Relaxed structures from a DFT study of C on N's site in ScAl7N8 (Cm)

They can include metastable forms and reference structures, such as a clean host or a free molecule. Learned potentials proposed many of the starting structures, and made any amorphous part.

A periodic cell (Al28CN31Sc4, charge +2, atomic moments summing to 0.6 μB), relaxed in r2SCAN:
64
Lattice="-5.0116 6.3218 5.4805 5.0116 6.3218 -5.4805 -5.0257 6.3218 -5.484" pbc="T T T"
Al 0.034 11 -8.218
N -0.581 9.452 -7.363
Al -2.467 9.435 -7.324
N -0.512 12.604 -7.305
Al -2.527 15.755 -7.298
Al -2.426 12.565 -7.247
Al -4.874 9.649 -5.614
N -2.999 6.329 -5.455
N -3.007 9.443 -5.472
Sc 0.218 9.465 -5.496
Sc -4.966 12.699 -5.503
N -2.898 12.58 -5.44
Al -4.968 15.812 -5.446
N -3.019 15.765 -5.444
N 2.524 9.208 -5.317
Al -2.402 7.875 -4.56
N -0.464 7.812 -4.517
N -5.501 11.026 -4.51
Al -2.412 11.015 -4.52
N -0.519 11.059 -4.493
Al -2.443 14.162 -4.517
N -5.588 14.33 -4.476
N -5.58 17.334 -4.514
Al 2.163 7.557 -4.368
Al 0.061 4.775 -2.79
N -3.082 7.865 -2.761
N -3.079 4.649 -2.676
N 1.978 4.718 -2.728
Al -0.023 7.867 -2.672
Al -4.937 11.033 -2.739
N -3.04 10.999 -2.72
Al 0.051 11.039 -2.7
Al -4.975 14.206 -2.721
N -3.051 14.185 -2.688
N 1.874 7.798 -2.584
Al -4.948 7.895 -2.555
N -5.647 9.457 -1.968
Al -2.307 3.09 -1.909
N -0.441 3.178 -1.933
N -0.642 6.287 -1.942
N -0.587 12.615 -1.884
Al -2.504 6.247 -1.829
Al -2.436 9.451 -1.807
N -0.531 9.456 -1.799
Al -7.474 12.606 -1.807
N -5.557 12.605 -1.841
Al -2.492 12.579 -1.831
N -3.006 6.226 0.031
N -2.964 9.396 0.003
Sc -5.045 9.457 0.022
N -3.114 12.458 -0.008
Al -5.044 12.563 -0.028
Sc -0.089 0.148 0.061
Al -4.954 6.263 0.059
C -1.231 2.104 0.542
Al -2.443 10.94 0.938
Al -2.327 4.738 1.03
N -5.572 7.751 0.995
Al -2.443 7.859 0.954
Al -7.525 11.054 0.954
N -5.65 11.139 0.973
Al -4.923 7.847 2.737
N -3.052 4.697 2.77
N -3.034 7.844 2.762

A periodic cell (Al56CN63Sc8, charge -1), relaxed in r2SCAN:
128
Lattice="-10.0372 -6.3218 -0.0035 10.0372 -6.3218 0.0035 0.0141 -6.3218 10.9645" pbc="T T T"
Al 0.052 -9.497 0.014
Sc 4.977 -9.484 0.005
N 2.027 -9.448 0.002
Al -5.008 -6.315 0.034
N -3.047 -6.321 0.015
Al 5.039 -6.323 0.031
N 6.959 -6.34 0.003
N -2.98 -3.163 -0.002
Al 0.017 -3.163 0.038
N 1.975 -3.16 0.021
Sc 5.01 -3.166 0.003
Al -2.428 -11.071 0.932
Al -7.479 -7.886 0.946
Al -2.466 -7.927 0.937
Al 2.551 -7.877 0.947
Al 7.558 -7.909 0.945
Al 2.544 -4.752 0.949
Al -2.483 -4.725 0.941
Al 2.489 -11.073 0.951
C -0.52 -11.028 0.953
N -0.582 -7.976 0.978
N -5.596 -7.814 0.996
N 4.429 -7.802 1.003
N -5.628 -4.831 0.995
N 4.42 -4.836 0.995
N -0.598 -4.654 0.992
N -0.607 -1.705 1.006
Al 0.052 -11.063 2.743
Al -10.018 -7.908 2.746
Al -4.979 -7.887 2.749
Al 0.023 -7.934 2.74
Al -5 -4.757 2.745
Al 0.02 -4.722 2.75
N -3.1 -11.081 2.761
N 1.977 -11.043 2.8
N -8.099 -7.911 2.757
N -3.074 -7.892 2.756
N 1.936 -7.916 2.76
Al 5.049 -7.877 2.755
N 6.954 -7.882 2.765
N -3.084 -4.755 2.757
Al 5.045 -4.761 2.75
N 1.929 -4.723 2.759
Al -2.499 -9.496 3.631
N -0.62 -9.48 3.568
Al 7.523 -9.478 3.643
N -5.634 -6.328 3.552
Al 2.497 -6.32 3.642
N 4.378 -6.32 3.551
N -0.631 -3.163 3.551
N -0.514 -12.654 3.703
Al -2.427 -12.633 3.654
Al 2.517 -12.64 3.651
Al -7.461 -9.478 3.655
N -5.546 -9.48 3.662
Al 2.588 -9.478 3.669
N 4.506 -9.475 3.672
Al -2.439 -6.324 3.654
N -0.523 -6.323 3.66
N -2.954 -12.639 5.482
Al 0.041 -12.641 5.52
N 1.998 -12.639 5.51
Sc 5.021 -12.639 5.487
N -7.969 -9.478 5.48
Al -4.983 -9.482 5.506
N -3.033 -9.483 5.494
Sc 0.008 -9.484 5.483
N 2.08 -9.474 5.493
Al 5.059 -9.474 5.516
N 7.011 -9.477 5.505
Sc 10.032 -9.475 5.484
N -2.945 -6.319 5.482
Al 0.03 -6.319 5.508
N 1.985 -6.318 5.5
Sc 5.015 -6.316 5.48
Al -2.462 -14.201 6.429
Al 2.558 -14.235 6.43
Al -2.461 -11.075 6.425
Al 7.578 -11.074 6.435
Al -7.487 -11.045 6.427
Al 2.559 -11.041 6.433
Al -2.461 -7.89 6.424
Al 2.557 -7.909 6.433
N -0.581 -14.123 6.471
N -0.58 -11.154 6.477
N -5.602 -10.966 6.467
N 4.442 -10.962 6.474
N -5.596 -7.993 6.466
N 4.441 -7.988 6.475
N -0.58 -7.809 6.461
N -0.577 -4.828 6.465
Al -4.98 -14.238 8.231
N -3.077 -14.233 8.236
Al 0.034 -14.194 8.225
N 1.946 -14.197 8.235
Al -10.009 -11.071 8.235
N -8.092 -11.071 8.238
Al 0.028 -11.073 8.234
N 1.938 -11.069 8.242
Al -4.981 -11.041 8.226
N -3.075 -11.044 8.234
Al 5.054 -11.037 8.235
N 6.958 -11.041 8.241
Al -4.981 -7.916 8.227
N -3.077 -7.915 8.231
Al 0.027 -7.875 8.224
N 1.94 -7.884 8.239
N -0.628 -12.635 9.024
N -5.635 -9.478 9.015
N 4.39 -9.476 9.028
N -0.637 -6.319 8.988
Al -2.423 -15.798 9.144
N -0.511 -15.774 9.114
Al 2.519 -15.793 9.121
Al -7.443 -12.64 9.138
N -5.527 -12.638 9.138
Al -2.513 -12.639 9.125
Al 2.584 -12.636 9.14
N 4.496 -12.639 9.14
Al 7.531 -12.639 9.131
Al -2.443 -9.477 9.144
N -0.522 -9.476 9.148
Al 2.508 -9.475 9.129
Sc 0.035 -6.377 10.93
N -2.962 -15.799 10.953
N -7.913 -12.659 10.952
Sc 0.005 -12.639 10.958
N 2.077 -12.634 10.963

A periodic cell (Al56CN63Sc8, charge +1, atomic moments summing to 1.3 μB), relaxed in r2SCAN:
128
Lattice="-10.0372 -6.3218 -0.0035 10.0372 -6.3218 0.0035 0.0141 -6.3218 10.9645" pbc="T T T"
Sc -0.03 -12.611 0.009
N -2.929 -9.507 0.017
Al -4.984 -6.318 0.026
N -3.029 -6.33 0.019
Al 5.026 -6.329 0.022
N 6.997 -6.342 0.024
N -2.954 -3.167 0.004
N 1.995 -3.154 0.018
Al 0.039 -3.148 0.026
Al 2.552 -11.07 0.935
Al -7.497 -7.877 0.944
Al 2.571 -7.873 0.948
Al 2.56 -4.748 0.948
Al -2.648 -11.096 0.998
C -0.628 -10.811 1.013
N -0.568 -7.983 0.965
Al -2.454 -7.91 0.952
Al 7.568 -7.937 0.961
N -5.61 -7.803 0.984
N 4.446 -7.806 0.994
N -5.609 -4.836 0.987
N 4.459 -4.825 0.992
Al -2.465 -4.729 0.951
N -0.581 -4.633 0.988
N -0.58 -1.652 0.984
Al -4.991 -7.886 2.744
Al 0.039 -7.926 2.733
Al -4.986 -4.763 2.745
Al 0.036 -4.728 2.747
N -3.122 -11.097 2.807
N 1.926 -11.061 2.753
N -8.103 -7.92 2.754
N -3.077 -7.897 2.753
N 1.939 -7.926 2.751
Al 5.05 -7.889 2.755
N 6.959 -7.899 2.769
N -3.081 -4.765 2.758
Al 5.009 -4.764 2.779
N 1.947 -4.73 2.757
Al 0.031 -1.616 2.752
Al 0.04 -11.095 2.884
N -0.643 -9.497 3.528
N -5.645 -6.324 3.54
N -0.625 -3.171 3.547
Al 2.518 -12.663 3.646
Al 2.5 -6.329 3.646
N 4.379 -6.336 3.554
Al -2.456 -12.668 3.687
N -0.535 -12.678 3.695
Al -7.46 -9.483 3.661
N -5.543 -9.478 3.667
Al -2.538 -9.488 3.652
Al 2.584 -9.478 3.661
N 4.495 -9.489 3.664
Al 7.529 -9.497 3.651
Al -2.433 -6.327 3.657
N -0.513 -6.336 3.656
N -2.955 -12.652 5.5
Al 0.043 -12.652 5.534
N 1.991 -12.644 5.496
Sc 5.021 -12.64 5.48
N -7.969 -9.482 5.481
Al -4.981 -9.482 5.516
N -3.024 -9.483 5.504
Sc -0.012 -9.473 5.489
N 2.058 -9.482 5.478
Al 5.058 -9.486 5.516
N 7.01 -9.489 5.506
Sc 10.034 -9.486 5.488
N -2.945 -6.324 5.478
Al 0.039 -6.326 5.51
N 1.988 -6.324 5.499
Sc 5.009 -6.327 5.489
Al -2.465 -14.218 6.437
Al 2.568 -14.238 6.423
Al -2.463 -11.082 6.433
Al 7.579 -11.083 6.43
Al -7.477 -11.049 6.42
Al 2.558 -11.047 6.425
Al -2.462 -7.885 6.431
Al 2.556 -7.917 6.429
N -0.582 -14.131 6.471
N -0.575 -11.151 6.468
N -5.595 -10.971 6.471
N 4.441 -10.97 6.476
N -5.588 -7.991 6.468
N 4.438 -8.003 6.477
N -0.578 -7.807 6.481
N -0.576 -4.843 6.472
Al -4.984 -14.241 8.232
Al 0.051 -14.187 8.21
N 1.956 -14.202 8.231
Al -9.988 -11.08 8.218
N -8.085 -11.073 8.233
N -3.065 -11.053 8.243
Al 0.041 -11.074 8.23
N 1.948 -11.073 8.235
N 6.97 -11.052 8.247
Al -4.973 -11.048 8.228
Al 5.057 -11.044 8.232
Al -4.97 -7.918 8.225
N -3.064 -7.915 8.242
Al 0.04 -7.883 8.24
N 1.945 -7.884 8.241
N -3.073 -14.247 8.253
N -0.612 -12.639 9.025
N -5.617 -9.481 9.017
N 4.399 -9.484 9.033
N -0.614 -6.317 9.049
Al -2.418 -15.812 9.128
N -0.504 -15.784 9.104
Al 2.548 -15.798 9.094
Al -7.452 -12.64 9.135
N -5.535 -12.642 9.148
Al -2.498 -12.646 9.125
Al 2.593 -12.637 9.132
N 4.511 -12.643 9.145
Al 7.533 -12.647 9.123
Al -2.43 -9.485 9.143
N -0.511 -9.479 9.148
Al 2.513 -9.48 9.12
Al 0.135 -15.698 10.882
N 2.048 -15.781 10.956
Sc 5.023 -15.806 10.961
N -7.992 -12.632 10.96
Sc 0.022 -12.611 10.954
N 2.096 -12.635 10.962
Sc 5.013 -9.468 10.959

A periodic cell (Al56CN63Sc8, charge +3), relaxed in r2SCAN:
128
Lattice="-10.0372 -6.3218 -0.0035 10.0372 -6.3218 0.0035 0.0141 -6.3218 10.9645" pbc="T T T"
Sc -0.135 -12.545 0.046
N 2.077 -9.476 0.006
N 1.97 -6.354 0.014
N -8.088 -6.282 0.009
Al -4.977 -6.314 0.016
N -2.992 -6.322 0.021
Al 5.084 -6.293 0.039
Al 0.051 -3.168 0.001
N 2.006 -3.16 0.011
N -2.925 -3.137 0.008
Sc -0.117 -6.423 0.052
N 7.133 -6.217 0.081
Al 2.605 -11.094 0.934
Al -7.535 -7.86 0.939
Al -2.646 -7.946 0.933
Al 2.615 -7.858 0.948
Al 2.509 -4.776 0.945
Al -2.457 -4.708 0.949
Al -2.701 -10.862 1.049
Al 7.592 -7.904 0.966
N -5.641 -7.766 0.987
N 4.481 -7.787 0.988
N -5.573 -4.83 0.98
N 4.409 -4.85 1.001
N -0.557 -4.681 0.966
N -0.543 -1.641 0.953
N -0.681 -8.337 1.089
C -0.988 -9.738 1.7
Al -5.039 -7.876 2.747
N 1.955 -7.926 2.747
Al -4.97 -4.76 2.749
Al 0.039 -4.717 2.742
Al 0.048 -1.626 2.734
N -3.193 -11.11 2.826
N 2.015 -11.059 2.757
N -8.097 -7.915 2.76
N -3.122 -7.892 2.752
Al 0.116 -7.852 2.789
Al 5.069 -7.885 2.76
N 6.975 -7.891 2.763
N -3.064 -4.759 2.752
Al 4.954 -4.783 2.781
N 1.937 -4.735 2.766
Al 0.21 -11.145 2.866
N -0.711 -9.556 3.224
N -0.624 -3.166 3.532
N -0.532 -12.646 3.622
Al -2.686 -9.498 3.633
Al 7.527 -9.489 3.649
N 4.368 -6.354 3.568
N -5.627 -6.313 3.557
N -0.53 -6.346 3.647
Al -2.473 -12.653 3.667
Al 2.554 -12.679 3.667
Al -7.467 -9.485 3.667
N -5.549 -9.477 3.674
Al 2.628 -9.475 3.679
N 4.516 -9.484 3.664
Al -2.464 -6.327 3.655
Al 2.511 -6.317 3.667
Sc -0.103 -9.488 5.387
Al 0.047 -12.655 5.532
N 1.98 -12.651 5.492
N -2.933 -12.65 5.487
Sc 5.027 -12.638 5.496
N -7.974 -9.485 5.486
Al -4.998 -9.48 5.528
N -2.999 -9.478 5.497
N 1.979 -9.489 5.453
Al 5.068 -9.486 5.519
N 7.02 -9.487 5.501
N -2.935 -6.326 5.479
Al 0.039 -6.327 5.527
N 1.971 -6.325 5.5
Sc 5.021 -6.333 5.493
Sc -0.007 -3.172 5.481
Al -2.465 -14.216 6.427
Al 2.562 -14.242 6.431
Al -7.476 -11.055 6.421
Al -2.467 -11.087 6.435
N -0.567 -11.134 6.449
Al 7.573 -11.08 6.429
Al 2.532 -11.046 6.42
Al -2.465 -7.877 6.442
Al 2.529 -7.926 6.421
N -0.577 -14.135 6.479
N -5.592 -10.976 6.472
N 4.417 -10.967 6.461
N -5.591 -7.989 6.483
N 4.415 -8.004 6.458
N -0.571 -7.845 6.454
N -0.58 -4.849 6.48
N -3.082 -14.232 8.227
Al 0.053 -14.201 8.223
N 1.951 -14.221 8.247
N -8.085 -11.072 8.236
Al -4.972 -11.055 8.23
N -3.06 -11.051 8.243
Al 0.04 -11.082 8.235
N 1.935 -11.094 8.234
N 6.957 -11.053 8.233
Al 5.038 -11.045 8.223
Al -4.964 -7.907 8.238
Al 0.042 -7.906 8.233
N 1.933 -7.884 8.234
Al 5.033 -7.919 8.22
Al 0.059 -4.784 8.219
N -3.054 -7.897 8.258
N -5.593 -9.482 9.025
N 4.367 -9.483 8.987
Al -2.499 -15.804 9.128
Al 2.588 -15.809 9.073
N -0.604 -12.657 9.067
Al -7.477 -12.645 9.142
Al -2.505 -12.649 9.11
Al 7.545 -12.618 9.129
Al -2.42 -9.478 9.141
N -0.509 -9.492 9.14
Al 2.493 -9.487 9.092
N -0.592 -6.334 9.07
N -0.534 -15.839 9.172
N -5.548 -12.644 9.155
Al 2.573 -12.646 9.155
N 4.511 -12.639 9.176
Al 0.262 -15.743 10.836
N -3.111 -15.764 10.899
Sc 4.854 -9.467 10.938
Sc -4.98 -9.473 10.959

A periodic cell (Al56CN63Sc8, atomic moments summing to 0.7 μB), relaxed in r2SCAN:
128
Lattice="-10.0372 -6.3218 -0.0035 10.0372 -6.3218 0.0035 0.0141 -6.3218 10.9645" pbc="T T T"
Sc -0.038 -12.604 0.02
N -7.995 -6.312 0.004
Al -4.986 -6.318 0.033
N -3.03 -6.326 0.017
Sc -0.012 -6.317 0
N 2.062 -6.32 0
Al 5.031 -6.33 0.025
N 6.971 -6.346 0.006
N -2.959 -3.165 0
Al 0.031 -3.151 0.031
N 1.987 -3.156 0.021
Al -2.557 -11.074 0.935
Al -7.499 -7.875 0.948
Al -2.471 -7.933 0.936
Al 2.563 -7.88 0.948
Al 7.563 -7.922 0.949
Al 2.546 -4.755 0.949
Al -2.47 -4.729 0.945
Al 2.54 -11.071 0.957
C -0.604 -10.899 1.03
N -0.58 -8.012 0.97
N -5.614 -7.798 0.993
N 4.439 -7.81 0.998
N -5.608 -4.835 0.993
N 4.431 -4.84 0.992
N -0.584 -4.643 0.988
N -0.586 -1.663 0.989
Al -4.983 -7.891 2.747
Al 0.033 -7.944 2.737
Al 0.03 -4.73 2.748
N -3.109 -11.09 2.768
Al 0.088 -11.089 2.823
N 1.983 -11.057 2.792
N -8.099 -7.918 2.762
N -3.072 -7.902 2.751
N 1.94 -7.929 2.756
Al 5.055 -7.884 2.755
N 6.963 -7.891 2.763
Al -4.987 -4.763 2.75
N -3.076 -4.763 2.757
Al 5.031 -4.766 2.759
N 1.938 -4.731 2.76
Al 0.03 -1.604 2.755
N -0.622 -9.505 3.546
N -0.626 -3.17 3.546
Al -2.512 -9.501 3.634
Al 7.528 -9.489 3.646
N -5.625 -6.332 3.552
Al 2.502 -6.33 3.643
N 4.382 -6.331 3.551
N -0.512 -12.669 3.7
Al 2.533 -12.657 3.657
Al -2.432 -12.647 3.661
Al -7.458 -9.485 3.659
N -5.543 -9.485 3.663
Al 2.599 -9.482 3.673
N 4.512 -9.482 3.672
Al -2.434 -6.332 3.652
N -0.515 -6.338 3.654
Al 0.049 -12.651 5.528
N -2.948 -12.646 5.483
N 2.002 -12.646 5.509
N -7.968 -9.485 5.481
Al -4.977 -9.488 5.509
N -3.023 -9.487 5.495
Sc 0 -9.481 5.487
N 2.072 -9.48 5.491
Al 5.065 -9.481 5.519
N 7.017 -9.484 5.505
Sc 10.034 -9.484 5.485
Sc -5.009 -6.323 5.485
N -2.939 -6.326 5.478
Al 0.037 -6.327 5.508
N 1.988 -6.324 5.499
Sc 5.018 -6.324 5.481
Al -2.459 -14.209 6.43
Al 2.567 -14.243 6.428
Al -7.479 -11.051 6.424
Al -2.458 -11.082 6.427
Al 7.58 -11.081 6.431
Al 2.563 -11.047 6.433
Al -2.458 -7.892 6.425
Al 2.559 -7.914 6.434
N -0.577 -14.131 6.472
N -0.572 -11.156 6.473
N -5.596 -10.974 6.469
N 4.446 -10.968 6.474
N -5.588 -8 6.467
N 4.442 -7.995 6.476
N -0.575 -7.809 6.476
N -0.574 -4.841 6.468
Al -4.982 -14.239 8.232
N -3.073 -14.238 8.24
Al 0.044 -14.197 8.219
N 1.953 -14.207 8.235
Al -9.998 -11.08 8.224
N -8.088 -11.074 8.236
N -3.067 -11.052 8.237
Al 0.037 -11.077 8.234
N 1.944 -11.074 8.241
N 6.965 -11.05 8.241
Al -4.975 -11.05 8.227
Al 5.056 -11.043 8.234
Al -4.973 -7.921 8.226
N -3.066 -7.918 8.235
Al 0.036 -7.878 8.24
N 1.943 -7.883 8.244
N -0.615 -12.643 9.029
N -5.62 -9.484 9.017
N 4.392 -9.481 9.023
N -0.619 -6.317 9.039
Al -2.432 -15.805 9.141
N -0.51 -15.787 9.111
Al 2.541 -15.8 9.107
Al -7.456 -12.639 9.147
Al -2.501 -12.645 9.124
Al 2.586 -12.641 9.138
N 4.5 -12.645 9.141
Al 7.531 -12.646 9.126
Al -2.433 -9.484 9.142
N -0.513 -9.48 9.148
Al 2.51 -9.479 9.124
N -5.536 -12.642 9.15
Al 0.113 -15.768 10.917
N -2.982 -15.804 10.954
N 2.048 -15.785 10.961
Sc 5.015 -15.808 10.965
Sc 4.991 -9.475 10.964

A periodic cell (Al56CN63Sc8, charge +2, atomic moments summing to 0.6 μB), relaxed in r2SCAN:
128
Lattice="-10.0372 -6.3218 -0.0035 10.0372 -6.3218 0.0035 0.0141 -6.3218 10.9645" pbc="T T T"
N -2.953 -6.386 0.049
N 1.974 -6.36 0.011
N -8.068 -6.278 0.004
Al -4.965 -6.334 0.03
Al 5.06 -6.322 0.029
N -2.933 -3.167 0.012
Al 0.051 -3.15 0.012
N 2.009 -3.159 0.013
Sc -0.108 -12.437 0.1
Sc -0.105 -6.486 0.097
N 7.062 -6.288 0.052
Al 2.591 -11.077 0.935
Al -7.531 -7.858 0.938
Al 2.602 -7.879 0.943
Al 2.51 -4.779 0.943
Al -2.444 -4.734 0.948
N -0.547 -4.695 0.944
N -0.55 -1.607 0.946
Al -2.705 -10.996 1.002
Al -2.601 -8.027 0.966
Al 7.592 -7.923 0.957
N -5.629 -7.789 0.989
N 4.467 -7.805 0.987
N 4.417 -4.86 0.998
N -5.575 -4.845 0.979
C -0.69 -10.195 1.074
N -0.641 -8.614 1.061
N 1.911 -11.036 2.731
N 1.926 -7.942 2.732
Al -4.971 -4.766 2.743
N -3.065 -4.771 2.748
Al 0.038 -4.735 2.728
Al 0.031 -1.597 2.728
N -3.139 -11.073 2.811
Al 0.048 -8.02 2.85
N -8.11 -7.912 2.751
Al -5.026 -7.891 2.755
N -3.1 -7.927 2.77
Al 5.062 -7.891 2.753
N 6.968 -7.892 2.758
Al 4.984 -4.766 2.78
N 1.935 -4.738 2.756
Al 0.03 -10.988 2.921
N -5.657 -6.315 3.535
N 4.37 -6.347 3.548
N -0.627 -3.169 3.506
N -0.543 -12.627 3.629
Al 2.503 -12.648 3.635
Al 7.527 -9.493 3.639
N -0.525 -6.369 3.597
Al -2.447 -6.342 3.644
Al 2.496 -6.335 3.638
Al -2.465 -12.65 3.667
Al -7.474 -9.483 3.653
N -5.563 -9.481 3.674
Al -2.554 -9.493 3.72
N -0.657 -9.484 3.716
Al 2.598 -9.485 3.67
N 4.503 -9.492 3.654
N -2.951 -12.644 5.483
Al 0.032 -12.633 5.508
N 1.978 -12.634 5.481
N -7.978 -9.483 5.474
Al -5 -9.485 5.531
N 2.079 -9.485 5.486
Al 5.057 -9.488 5.512
N 7.014 -9.488 5.492
Sc -5.014 -6.324 5.467
N -2.94 -6.335 5.465
Al 0.032 -6.341 5.495
N 1.977 -6.335 5.484
Sc 5.014 -6.326 5.478
Sc -0.013 -3.162 5.455
N -3.052 -9.486 5.551
Sc 0.016 -9.48 5.621
Al -2.47 -14.213 6.416
Al 2.559 -14.23 6.402
N -0.585 -14.119 6.433
Al -7.483 -11.059 6.401
Al -2.466 -11.091 6.449
Al 2.568 -11.058 6.43
Al 7.572 -11.087 6.411
Al -2.464 -7.881 6.447
Al 2.566 -7.912 6.432
N -0.58 -4.851 6.432
N -0.585 -11.187 6.52
N -5.603 -10.983 6.474
N 4.447 -10.981 6.467
N -5.599 -7.983 6.472
N 4.446 -7.995 6.468
N -0.585 -7.777 6.522
N -3.071 -14.239 8.233
Al 0.06 -14.176 8.16
N 1.962 -14.211 8.219
N -8.077 -11.071 8.22
Al -4.952 -11.068 8.223
N 1.944 -11.089 8.242
Al 5.053 -11.052 8.226
N 6.969 -11.062 8.228
Al -4.952 -7.9 8.221
N 1.944 -7.875 8.243
Al 5.052 -7.919 8.227
Al 0.058 -4.776 8.168
N -3.048 -11.073 8.267
Al 0.043 -11.097 8.28
N -3.048 -7.897 8.265
Al 0.043 -7.858 8.282
N -0.521 -15.787 8.999
Al 2.638 -15.801 9.019
N -5.554 -9.484 8.993
N 4.38 -9.486 8.993
Al -2.458 -15.814 9.107
Al -2.481 -12.669 9.127
N -0.579 -12.678 9.107
Al -7.465 -12.635 9.149
Al 2.572 -12.65 9.15
Al 7.555 -12.626 9.132
Al -2.42 -9.484 9.146
N -0.504 -9.478 9.149
Al 2.5 -9.482 9.1
N -0.582 -6.277 9.111
N -5.53 -12.647 9.165
N 4.503 -12.643 9.166
Al 0.346 -15.776 10.609
N -3.069 -15.831 10.914
N 2.165 -15.789 10.897
Sc -5 -9.485 10.948
Sc 4.88 -9.484 10.942

A periodic cell (Al56CN63Sc8, charge +5), relaxed in r2SCAN:
128
Lattice="-10.0372 -6.3218 -0.0035 10.0372 -6.3218 0.0035 0.0141 -6.3218 10.9645" pbc="T T T"
N -8.072 -6.282 0.011
N -2.982 -6.31 0.011
N 2.002 -6.349 0.022
N 7.03 -6.341 0.007
N 2.097 -3.158 0.014
Sc -0.128 -12.53 0.05
Sc -0.1 -6.382 0.05
Al -3.204 -11.075 0.926
Al 2.607 -11.088 0.933
Al -2.944 -7.912 0.933
Al 7.596 -7.937 0.948
Al -7.497 -7.837 0.943
Al 2.569 -4.788 0.946
N -0.528 -1.628 0.94
Al 2.605 -7.877 0.956
N 4.45 -7.83 0.99
N -5.54 -7.748 0.986
N 4.588 -4.877 0.982
N -5.581 -4.819 0.984
Al -2.435 -4.698 0.954
N -0.527 -4.659 0.966
N -0.527 -8.342 1.162
C -0.602 -9.524 1.808
N 1.988 -11.047 2.748
N 6.981 -7.887 2.743
Al -4.962 -4.743 2.748
N -3.057 -4.745 2.745
Al 0.077 -4.672 2.741
Al 0.07 -1.615 2.725
N -3.13 -11.087 2.77
N -8.064 -7.904 2.752
N -3.114 -7.866 2.77
N 1.981 -7.898 2.768
Al 5.077 -7.894 2.752
Al -5.051 -7.845 2.783
Al 4.965 -4.78 2.825
N 1.994 -4.724 2.753
Al 0.202 -11.172 2.934
Al 0.177 -7.702 2.881
N -0.654 -9.473 3.193
N -0.604 -3.139 3.526
N -0.536 -12.654 3.636
Al -2.784 -9.478 3.635
Al 7.54 -9.476 3.645
N 4.403 -6.351 3.567
N -5.632 -6.287 3.561
Al -2.467 -12.662 3.656
Al 2.557 -12.664 3.674
Al -7.45 -9.47 3.673
N -5.513 -9.468 3.676
Al 2.634 -9.464 3.687
N 4.513 -9.478 3.661
Al -2.456 -6.284 3.671
N -0.526 -6.255 3.685
Al 2.553 -6.296 3.686
Sc -0.105 -9.465 5.432
N 1.967 -9.48 5.448
Al 0.048 -12.655 5.548
N -2.929 -12.646 5.473
N 1.974 -12.646 5.489
Sc 5.028 -12.627 5.5
N -7.967 -9.482 5.478
Al -4.997 -9.479 5.546
N -2.975 -9.479 5.483
Al 5.072 -9.483 5.512
N 7.023 -9.482 5.494
Sc 10.034 -9.484 5.486
N -2.936 -6.315 5.481
N 1.981 -6.313 5.5
Sc 5.032 -6.338 5.503
Al 0.052 -6.293 5.558
Al -2.468 -14.218 6.425
Al 2.558 -14.238 6.424
Al -2.459 -11.094 6.431
Al 7.571 -11.068 6.432
Al -7.472 -11.047 6.424
Al 2.529 -11.043 6.413
N 4.411 -10.96 6.45
Al -2.461 -7.864 6.434
Al 2.532 -7.918 6.419
N -0.584 -14.129 6.476
N -0.565 -11.128 6.452
N -5.587 -10.975 6.469
N -5.595 -7.987 6.469
N 4.415 -8.004 6.451
N -0.567 -7.821 6.466
N -0.585 -4.828 6.494
N -3.081 -14.237 8.238
Al 0.046 -14.19 8.206
N 1.937 -14.23 8.243
N -8.091 -11.068 8.237
Al -4.96 -11.052 8.221
N -3.05 -11.055 8.236
Al 0.045 -11.075 8.235
N 1.934 -11.092 8.226
Al 5.033 -11.054 8.203
N 6.948 -11.061 8.24
Al -4.965 -7.921 8.216
N -3.055 -7.917 8.235
Al 0.048 -7.894 8.245
N 1.937 -7.876 8.232
Al 5.038 -7.911 8.203
Al 0.054 -4.783 8.22
N -5.589 -9.485 9.02
N 4.372 -9.482 8.953
Al -2.512 -15.816 9.135
Al 2.598 -15.813 9.056
N -0.594 -12.652 9.074
Al 2.555 -12.652 9.129
N 4.477 -12.654 9.132
Al -7.477 -12.638 9.132
N -5.547 -12.639 9.146
Al -2.493 -12.649 9.096
Al 7.534 -12.645 9.1
Al -2.405 -9.485 9.133
N -0.486 -9.486 9.147
Al 2.495 -9.484 9.059
N -0.598 -6.327 9.088
N -0.565 -15.829 9.152
Al 0.273 -15.699 10.74
Al 5.03 -12.73 10.925
Sc -4.964 -9.487 10.946
Sc 4.78 -9.447 10.888
N -3.091 -15.813 10.957
N 2.068 -15.81 10.959
Al -4.975 -12.585 10.951
N -2.898 -9.483 10.961
Al 0.104 -9.476 10.96
